Relaxed surfaces of YZrN2 (R-3m)

Miller indices refer to the conventional cell with roughly a = 3.4 Å, c = 16.2 Å. A slab's termination, or an adsorbate's site, needn't be the most stable one. Unless it was free, the lattice is the bulk crystal's, which may come from another functional.

A (10-14) slab (12 N, 6 Y and 6 Zr atoms), relaxed in r2SCAN:
24
Lattice="3.3257 0 0 0 6.7006 0 0 0 27.2211" pbc="T T F"
Y 1.663 1.737 7.718
N 0 3.539 7.702
N 0 6.67 7.763
Zr 1.663 5.101 7.873
N 1.663 5.15 9.986
Zr 0 0.084 10.088
N 1.663 1.648 10.072
Y 0 3.369 10.101
N 0 0.106 12.394
Zr 1.663 1.695 12.426
Y 1.663 5.052 12.427
N 0 3.292 12.512
N 1.663 1.758 14.709
Zr 0 3.355 14.795
N 1.663 4.944 14.827
Y 0 6.698 14.794
Y 1.663 1.681 17.12
N 0 3.402 17.149
Zr 1.663 4.966 17.134
N 0 6.601 17.236
Zr 0 6.65 19.348
N 1.663 1.511 19.519
Y 0 3.313 19.503
N 1.663 5.081 19.459

A (10-14) slab with Y2 beyond the crystal's formula (20 N, 12 Y and 10 Zr atoms), relaxed in r2SCAN:
42
Lattice="3.3257 0 0 0 13.4013 0 0 0 27.2211" pbc="T T F"
Y 1.663 1.466 7.613
Y 1.663 8.514 7.719
N 0 10.148 7.76
N 0 13.266 7.773
Zr 1.663 11.724 7.935
N 1.663 1.635 10.028
Y 0 3.449 9.974
N 1.663 11.816 10.036
Zr 0 0.08 10.076
N 1.663 5.19 10.111
N 1.663 8.324 10.119
Zr 0 6.696 10.153
Y 0 10.016 10.152
N 0 0.107 12.378
Zr 1.663 1.698 12.354
N 0 3.281 12.4
N 0 6.811 12.363
Zr 1.663 8.402 12.434
Y 1.663 11.743 12.445
Y 1.663 5.019 12.452
N 0 9.983 12.557
N 1.663 1.768 14.664
Y 0 0.008 14.776
Zr 0 3.349 14.788
Y 0 6.732 14.769
N 1.663 8.47 14.821
N 1.663 11.643 14.843
N 1.663 4.939 14.858
Zr 0 10.053 14.867
Y 1.663 1.735 17.069
N 0 3.426 17.102
Zr 1.663 5.055 17.068
N 0 6.561 17.11
Zr 1.663 11.67 17.145
Y 1.663 8.302 17.247
N 0 10.116 17.193
N 0 13.336 17.185
Zr 0 0.027 19.286
N 1.663 11.886 19.448
N 1.663 1.602 19.461
Y 0 3.237 19.502
Y 0 10.285 19.608
